Relaxed structures from a DFT study of Cd on Nb's site at the top of the slip by 1/2[1-11] on (110) in Nb (Im-3m)

They can include metastable forms and reference structures, such as a clean host or a free molecule. Learned potentials proposed many of the starting structures, and made any amorphous part.

A guest at one site (CdNb107), relaxed in r2SCAN with the slip held:
108
Lattice="7.6295 -5.3949 0 1.9074 10.7897 0 -1.4305 0 21.1812" pbc="T T T"
Nb 5.722 -4.046 1.072
Nb 1.914 -1.351 1.074
Nb 4.774 -1.353 1.074
Nb 7.622 -1.346 1.081
Nb 3.819 1.343 1.073
Nb 0.953 1.352 1.073
Nb 6.68 1.354 1.087
Nb 2.85 4.045 1.085
Nb 5.715 4.048 1.073
Nb 8.587 4.05 1.077
Nb 1.911 6.744 1.085
Nb 4.766 6.74 1.079
Nb 3.819 -2.701 3.396
Nb 6.677 -2.707 3.434
Nb 0.002 -0.002 3.413
Nb 2.872 -0.01 3.422
Nb 5.727 -0.012 3.424
Nb 1.92 2.715 3.392
Nb 4.764 2.7 3.412
Nb 7.609 2.684 3.392
Nb 0.951 5.4 3.43
Nb 3.809 5.408 3.426
Nb 6.669 5.4 3.422
Nb 2.866 8.1 3.433
Nb 5.724 -4.037 5.746
Nb 1.915 -1.364 5.741
Nb 4.785 -1.358 5.741
Nb 3.832 1.337 5.726
Nb 1.007 1.366 5.665
Nb 6.676 1.373 5.748
Nb 2.853 4.027 5.743
Nb 8.53 4.031 5.659
Nb 5.696 4.058 5.73
Nb 4.761 6.75 5.744
Nb 7.633 -1.354 5.764
Nb 1.902 6.752 5.762
Cd 0.001 -0.011 8.002
Nb 3.82 -2.696 8.097
Nb 6.683 -2.601 8.117
Nb 2.95 -0.071 8.076
Nb 5.755 0.072 8.106
Nb 1.895 2.6 8.081
Nb 4.766 2.702 8.076
Nb 7.639 2.796 8.078
Nb 3.777 5.331 8.107
Nb 0.948 5.4 8.11
Nb 6.591 5.461 8.084
Nb 2.86 7.992 8.104
Nb 5.252 -2.745 10.602
Nb 4.293 -0.013 10.598
Nb 7.154 -0.037 10.613
Nb 1.438 0.051 10.566
Nb 0.482 2.727 10.622
Nb 3.345 2.731 10.583
Nb 6.207 2.658 10.583
Nb 2.379 5.427 10.614
Nb 5.245 5.395 10.598
Nb 8.098 5.362 10.569
Nb 1.423 8.071 10.615
Nb 4.275 8.139 10.595
Nb 6.199 -1.364 12.94
Nb 3.333 -1.342 12.932
Nb -0.486 1.334 12.931
Nb 5.246 1.344 12.926
Nb 2.391 1.351 12.928
Nb 1.437 4.046 12.95
Nb 4.301 4.048 12.926
Nb 7.147 4.045 12.93
Nb 6.198 6.738 12.937
Nb 3.336 6.759 12.943
Nb 2.384 9.46 12.928
Nb 0.477 6.74 12.952
Nb 5.243 -2.699 15.248
Nb 4.294 0.002 15.245
Nb 3.345 2.693 15.247
Nb 6.203 2.7 15.248
Nb 5.243 5.393 15.249
Nb 4.284 8.095 15.247
Nb 1.428 0.004 15.251
Nb 7.154 -0.001 15.258
Nb 0.478 2.695 15.251
Nb 2.382 5.393 15.257
Nb 8.106 5.395 15.253
Nb 1.432 8.097 15.254
Nb 3.341 -1.348 17.584
Nb 6.197 -1.345 17.592
Nb -0.476 1.349 17.593
Nb 2.387 1.348 17.591
Nb 5.248 1.351 17.592
Nb 1.427 4.044 17.594
Nb 4.291 4.043 17.595
Nb 7.151 4.047 17.596
Nb 0.476 6.745 17.601
Nb 3.336 6.743 17.594
Nb 6.199 6.742 17.588
Nb 2.386 9.442 17.591
Nb 5.245 -2.698 19.918
Nb 1.433 -0.001 19.918
Nb 4.289 -0.005 19.925
Nb 7.149 0.003 19.926
Nb 0.475 2.699 19.922
Nb 3.337 2.696 19.923
Nb 6.201 2.7 19.928
Nb 2.382 5.399 19.929
Nb 5.245 5.393 19.921
Nb 8.108 5.394 19.924
Nb 1.435 8.094 19.925
Nb 4.292 8.089 19.923

A guest at one site (CdNb107), relaxed in r2SCAN with the slip held:
108
Lattice="7.6295 -5.3949 0 1.9074 10.7897 0 -1.4305 0 21.1812" pbc="T T T"
Nb 8.574 4.027 1.049
Nb 2.868 4.064 1.046
Nb 5.729 -4.045 1.091
Nb 1.917 -1.349 1.09
Nb 4.769 -1.349 1.051
Nb 7.623 -1.35 1.083
Nb 0.958 1.348 1.074
Nb 3.807 1.346 1.085
Nb 6.67 1.352 1.079
Nb 5.718 4.048 1.084
Nb 1.908 6.743 1.08
Nb 4.773 6.743 1.082
Nb -0.026 -0.04 3.344
Nb 1.926 2.735 3.341
Nb 3.822 -2.696 3.423
Nb 6.686 -2.706 3.42
Nb 2.85 0.011 3.422
Nb 5.719 -0.001 3.419
Nb 4.766 2.699 3.419
Nb 7.636 2.705 3.426
Nb 0.95 5.392 3.414
Nb 3.811 5.389 3.424
Nb 6.679 5.393 3.422
Nb 2.866 8.095 3.419
Nb 5.651 -4.05 5.745
Nb 1.935 -1.405 5.739
Nb 4.767 -1.348 5.737
Nb 7.598 -1.294 5.736
Cd 0.957 1.352 5.744
Nb 3.886 1.355 5.737
Nb 6.69 1.361 5.742
Nb 2.846 4.023 5.75
Nb 5.723 4.047 5.746
Nb 1.909 6.74 5.736
Nb 4.754 6.731 5.745
Nb 8.598 4.066 5.754
Nb 3.823 -2.677 8.075
Nb 6.688 -2.708 8.082
Nb -0.014 -0.072 8.135
Nb 2.847 0.01 8.076
Nb 5.714 -0.015 8.07
Nb 4.764 2.701 8.096
Nb 7.631 2.691 8.08
Nb 1.924 2.764 8.143
Nb 0.95 5.396 8.093
Nb 3.812 5.403 8.084
Nb 6.68 5.394 8.099
Nb 2.865 8.086 8.09
Nb 5.246 -2.691 10.585
Nb 1.424 -0.011 10.584
Nb 4.288 -0.001 10.579
Nb 7.143 0.009 10.585
Nb 0.473 2.708 10.591
Nb 3.35 2.686 10.622
Nb 6.201 2.704 10.588
Nb 2.388 5.377 10.591
Nb 5.252 5.391 10.588
Nb 8.097 5.408 10.621
Nb 1.43 8.1 10.589
Nb 4.3 8.083 10.585
Nb 3.339 -1.352 12.931
Nb 6.194 -1.338 12.933
Nb 2.377 1.338 12.942
Nb -0.476 1.359 12.943
Nb 5.239 1.351 12.935
Nb 1.426 4.048 12.928
Nb 4.293 4.049 12.943
Nb 7.157 4.043 12.941
Nb 0.478 6.744 12.93
Nb 3.343 6.737 12.931
Nb 6.204 6.745 12.939
Nb 2.389 9.434 12.933
Nb 4.287 0.001 15.25
Nb 7.146 0.01 15.244
Nb 0.473 2.703 15.249
Nb 2.381 5.393 15.247
Nb 4.296 8.085 15.246
Nb 5.244 -2.693 15.252
Nb 1.433 -0.008 15.25
Nb 3.336 2.699 15.253
Nb 6.199 2.7 15.252
Nb 5.248 5.393 15.254
Nb 8.113 5.394 15.252
Nb 1.435 8.086 15.25
Nb 3.34 -1.349 17.593
Nb 6.196 -1.344 17.584
Nb -0.477 1.346 17.591
Nb 5.238 1.349 17.596
Nb 2.381 1.352 17.584
Nb 1.424 4.05 17.587
Nb 4.288 4.05 17.591
Nb 7.158 4.044 17.594
Nb 0.477 6.743 17.585
Nb 3.344 6.745 17.596
Nb 6.202 6.742 17.591
Nb 2.39 9.431 17.59
Nb 5.248 -2.699 19.919
Nb 1.435 -0.002 19.917
Nb 4.289 0.003 19.925
Nb 7.143 0.002 19.922
Nb 0.474 2.698 19.913
Nb 3.334 2.699 19.923
Nb 6.198 2.703 19.929
Nb 2.379 5.392 19.926
Nb 5.247 5.398 19.926
Nb 8.111 5.392 19.918
Nb 1.436 8.089 19.928
Nb 4.297 8.09 19.929

A guest at one site (CdNb107), relaxed in r2SCAN with the slip held:
108
Lattice="7.6295 -5.3949 0 1.9074 10.7897 0 -1.4305 0 21.1812" pbc="T T T"
Nb 0.987 1.383 1.002
Nb 8.548 4.008 1.001
Nb 5.736 -4.051 1.077
Nb 4.77 -1.355 1.077
Nb 7.629 -1.351 1.075
Nb 1.898 -1.348 1.079
Nb 3.816 1.339 1.076
Nb 6.678 1.358 1.087
Nb 2.855 4.041 1.087
Nb 5.72 4.056 1.082
Nb 1.906 6.748 1.081
Nb 4.772 6.751 1.081
Nb 3.817 -2.7 3.415
Nb 6.667 -2.625 3.418
Cd -0.001 -0.002 3.4
Nb 2.938 -0.006 3.412
Nb 5.738 0.015 3.426
Nb 1.909 2.686 3.424
Nb 4.767 2.697 3.433
Nb 7.626 2.711 3.428
Nb 0.952 5.398 3.432
Nb 3.797 5.382 3.427
Nb 6.6 5.397 3.419
Nb 2.876 8.021 3.423
Nb 5.731 -4.05 5.729
Nb 4.781 -1.359 5.731
Nb 1.902 -1.348 5.733
Nb 3.822 1.337 5.748
Nb 6.677 1.358 5.749
Nb 2.854 4.039 5.749
Nb 4.757 6.751 5.734
Nb 7.639 -1.357 5.753
Nb 0.991 1.379 5.796
Nb 8.552 4.018 5.802
Nb 5.711 4.057 5.752
Nb 1.896 6.756 5.757
Nb 3.816 -2.698 8.095
Nb 6.688 -2.709 8.078
Nb 0.002 -0.002 8.076
Nb 2.872 -0.031 8.065
Nb 5.733 -0.006 8.093
Nb 1.936 2.68 8.124
Nb 4.768 2.696 8.097
Nb 7.598 2.721 8.124
Nb 0.951 5.397 8.099
Nb 3.806 5.399 8.094
Nb 6.668 5.428 8.068
Nb 2.846 8.099 8.079
Nb 5.244 -2.705 10.578
Nb 1.422 0.017 10.579
Nb 4.276 0.007 10.58
Nb 7.148 -0.009 10.602
Nb 0.466 2.709 10.595
Nb 3.338 2.718 10.603
Nb 6.203 2.674 10.603
Nb 2.387 5.404 10.598
Nb 5.259 5.384 10.582
Nb 8.114 5.381 10.581
Nb 1.444 8.087 10.597
Nb 4.291 8.097 10.574
Nb 3.334 -1.345 12.922
Nb 6.191 -1.346 12.933
Nb -0.482 1.349 12.93
Nb 2.379 1.351 12.931
Nb 5.244 1.351 12.934
Nb 1.427 4.045 12.943
Nb 4.293 4.048 12.934
Nb 7.161 4.042 12.935
Nb 0.482 6.738 12.945
Nb 3.345 6.743 12.929
Nb 6.199 6.742 12.924
Nb 2.39 9.441 12.929
Nb 5.241 -2.691 15.239
Nb 1.429 0.002 15.239
Nb 4.284 0.004 15.248
Nb 0.471 2.7 15.248
Nb 3.336 2.699 15.249
Nb 5.249 5.391 15.242
Nb 8.109 5.393 15.243
Nb 1.436 8.085 15.247
Nb 4.293 8.09 15.241
Nb 7.15 0.002 15.253
Nb 6.205 2.698 15.255
Nb 2.388 5.391 15.259
Nb 3.338 -1.348 17.584
Nb 6.189 -1.346 17.593
Nb -0.478 1.347 17.577
Nb 2.384 1.343 17.59
Nb 5.245 1.359 17.6
Nb 1.424 4.038 17.601
Nb 7.158 4.05 17.585
Nb 4.291 4.054 17.595
Nb 0.48 6.742 17.598
Nb 3.341 6.74 17.59
Nb 6.201 6.747 17.576
Nb 2.389 9.434 17.579
Nb 5.243 -2.702 19.927
Nb 1.431 -0.013 19.927
Nb 4.288 0.003 19.929
Nb 7.148 0.003 19.931
Nb 0.489 2.708 19.892
Nb 3.333 2.699 19.927
Nb 6.183 2.689 19.894
Nb 2.382 5.394 19.933
Nb 5.249 5.406 19.932
Nb 8.112 5.393 19.915
Nb 1.438 8.094 19.932
Nb 4.295 8.09 19.897

A guest at one site (CdNb107), relaxed in r2SCAN with the slip held:
108
Lattice="7.6295 -5.3949 0 1.9074 10.7897 0 -1.4305 0 21.1812" pbc="T T T"
Nb 4.767 -1.347 1.082
Nb 7.605 -1.27 1.075
Cd 0.954 1.349 1.083
Nb 3.898 1.349 1.076
Nb 6.693 1.368 1.082
Nb 2.854 4.029 1.079
Nb 5.724 4.046 1.079
Nb 8.591 4.061 1.081
Nb 1.908 6.741 1.079
Nb 4.752 6.724 1.082
Nb 7.546 6.748 1.08
Nb 3.837 9.361 1.079
Nb 3.814 -2.692 3.425
Nb 6.682 -2.703 3.419
Nb 2.851 0.007 3.418
Nb 5.72 -0.005 3.423
Nb 4.771 2.695 3.425
Nb 7.637 2.703 3.422
Nb 0.951 5.389 3.428
Nb 3.809 5.388 3.42
Nb 6.678 5.401 3.429
Nb 2.862 8.094 3.43
Nb -0.029 -0.033 3.488
Nb 1.936 2.731 3.492
Nb 5.723 -4.04 5.735
Nb 7.621 -1.354 5.735
Nb 1.913 -1.345 5.737
Nb 0.951 1.35 5.743
Nb 3.816 1.347 5.731
Nb 6.673 1.349 5.739
Nb 5.725 4.047 5.746
Nb 1.907 6.74 5.744
Nb 4.771 6.742 5.74
Nb 4.766 -1.349 5.766
Nb 8.576 4.033 5.773
Nb 2.871 4.06 5.771
Nb 3.815 -2.695 8.09
Nb 6.677 -2.699 8.093
Nb 0.004 -0.005 8.094
Nb 2.862 0.003 8.088
Nb 5.717 -0.002 8.089
Nb 1.906 2.702 8.092
Nb 4.769 2.697 8.088
Nb 7.631 2.704 8.085
Nb 0.941 5.4 8.086
Nb 3.813 5.389 8.085
Nb 6.677 5.392 8.089
Nb 2.873 8.088 8.085
Nb 5.244 -2.695 10.589
Nb 1.431 -0.002 10.59
Nb 4.287 -0.002 10.59
Nb 7.151 0.003 10.585
Nb 0.476 2.702 10.59
Nb 3.341 2.696 10.589
Nb 6.2 2.699 10.588
Nb 2.386 5.394 10.586
Nb 5.246 5.393 10.588
Nb 8.107 5.396 10.593
Nb 1.431 8.092 10.587
Nb 4.291 8.088 10.586
Nb 3.337 -1.349 12.932
Nb 6.199 -1.346 12.927
Nb -0.478 1.349 12.934
Nb 5.241 1.348 12.933
Nb 2.382 1.35 12.926
Nb 1.43 4.048 12.928
Nb 4.292 4.047 12.928
Nb 7.154 4.043 12.933
Nb 0.476 6.742 12.926
Nb 3.342 6.746 12.933
Nb 6.202 6.742 12.928
Nb 2.384 9.439 12.929
Nb 5.247 -2.698 15.243
Nb 1.432 -0.002 15.241
Nb 4.29 0.001 15.243
Nb 7.145 0.001 15.246
Nb 0.477 2.699 15.24
Nb 3.337 2.696 15.246
Nb 2.382 5.391 15.248
Nb 5.246 5.4 15.247
Nb 8.11 5.393 15.245
Nb 1.435 8.089 15.247
Nb 4.293 8.091 15.246
Nb 6.199 2.702 15.25
Nb 6.193 -1.35 17.598
Nb 3.34 -1.349 17.563
Nb -0.473 1.347 17.591
Nb 2.38 1.34 17.599
Nb 5.239 1.352 17.59
Nb 4.288 4.048 17.587
Nb 7.141 4.03 17.559
Nb 1.44 4.061 17.557
Nb 0.474 6.744 17.586
Nb 3.34 6.744 17.59
Nb 6.205 6.75 17.6
Nb 2.394 9.443 17.598
Nb 5.254 -2.701 19.93
Nb 1.424 0.004 19.932
Nb 4.291 -0.005 19.924
Nb 7.15 -0.003 19.914
Nb 0.505 2.729 19.855
Nb 3.336 2.692 19.917
Nb 6.202 2.705 19.926
Nb 2.381 5.39 19.924
Nb 5.246 5.4 19.92
Nb 8.077 5.358 19.854
Nb 1.432 8.096 19.917
Nb 4.295 8.099 19.926

A guest at one site (CdNb107), relaxed in r2SCAN with the slip held:
108
Lattice="7.6295 -5.3949 0 1.9074 10.7897 0 -1.4305 0 21.1812" pbc="T T T"
Nb 5.725 -4.04 1.084
Nb 1.879 -1.382 1.149
Nb 7.625 -1.357 1.079
Nb 4.758 -1.345 1.075
Nb 0.964 1.346 1.071
Nb 6.675 1.342 1.086
Nb 2.859 4.045 1.085
Nb 5.716 4.037 1.08
Nb 8.582 4.051 1.088
Nb 4.77 6.748 1.09
Nb 1.911 6.751 1.081
Nb 3.848 1.383 1.151
Nb 3.819 -2.693 3.418
Nb 6.677 -2.699 3.449
Nb 0.004 0.007 3.416
Nb 2.859 0.001 3.425
Nb 5.718 -0.007 3.414
Nb 1.902 2.695 3.415
Nb 7.631 2.696 3.428
Nb 0.951 5.395 3.422
Nb 3.815 5.396 3.425
Nb 6.68 5.393 3.424
Nb 4.778 2.711 3.453
Nb 2.852 8.081 3.454
Nb 5.722 -4.048 5.745
Nb 1.908 -1.347 5.749
Nb 4.768 -1.349 5.745
Nb 7.628 -1.349 5.741
Nb 3.812 1.348 5.747
Nb 6.675 1.344 5.742
Nb 0.951 1.351 5.746
Nb 2.856 4.048 5.74
Nb 5.721 4.042 5.738
Nb 8.583 4.048 5.745
Nb 1.911 6.748 5.74
Nb 4.777 6.745 5.742
Nb 3.815 -2.698 8.089
Nb 6.676 -2.699 8.084
Nb 0.001 -0.003 8.09
Nb 2.86 0.004 8.086
Nb 5.722 0.003 8.086
Nb 1.906 2.702 8.087
Nb 4.765 2.696 8.085
Nb 7.628 2.695 8.09
Nb 0.953 5.393 8.082
Nb 3.817 5.396 8.088
Nb 6.678 5.393 8.086
Nb 2.861 8.093 8.085
Nb 5.245 -2.696 10.587
Nb 1.431 -0.004 10.585
Nb 4.29 0.003 10.581
Nb 7.151 0.001 10.585
Nb 0.476 2.698 10.582
Nb 3.338 2.697 10.586
Nb 6.2 2.7 10.581
Nb 2.382 5.394 10.583
Nb 5.246 5.396 10.589
Nb 8.106 5.392 10.585
Nb 1.434 8.094 10.586
Nb 4.293 8.088 10.584
Nb 3.341 -1.351 12.925
Nb 6.199 -1.347 12.926
Nb -0.476 1.349 12.926
Nb 2.383 1.347 12.922
Nb 5.246 1.347 12.926
Nb 1.422 4.045 12.929
Nb 4.288 4.042 12.931
Nb 7.153 4.051 12.929
Nb 0.478 6.748 12.933
Nb 3.342 6.742 12.931
Nb 6.2 6.744 12.93
Nb 2.387 9.442 12.924
Nb 5.244 -2.696 15.222
Nb 1.433 -0.001 15.246
Nb 7.149 0.002 15.246
Nb 3.347 2.708 15.217
Nb 6.197 2.699 15.242
Nb 2.384 5.394 15.246
Nb 5.248 5.395 15.249
Nb 1.421 8.079 15.218
Nb 4.288 -0.007 15.255
Nb 0.473 2.693 15.253
Nb 8.111 5.402 15.257
Nb 4.297 8.095 15.256
Nb 2.412 1.382 17.522
Nb 2.351 9.407 17.52
Nb 6.196 -1.355 17.587
Nb 3.327 -1.346 17.599
Nb -0.467 1.345 17.596
Nb 5.247 1.344 17.583
Nb 1.429 4.042 17.581
Nb 4.288 4.038 17.59
Nb 7.153 4.053 17.585
Nb 3.34 6.745 17.586
Nb 0.483 6.753 17.591
Nb 6.203 6.752 17.592
Nb 5.245 -2.697 19.926
Cd 1.431 0 19.926
Nb 4.376 0.001 19.924
Nb 7.169 0.017 19.923
Nb 3.332 2.682 19.924
Nb 6.199 2.697 19.926
Nb 0.456 2.779 19.925
Nb 2.384 5.395 19.926
Nb 5.229 5.378 19.929
Nb 8.022 5.394 19.928
Nb 4.312 8.011 19.927
Nb 1.437 8.107 19.928
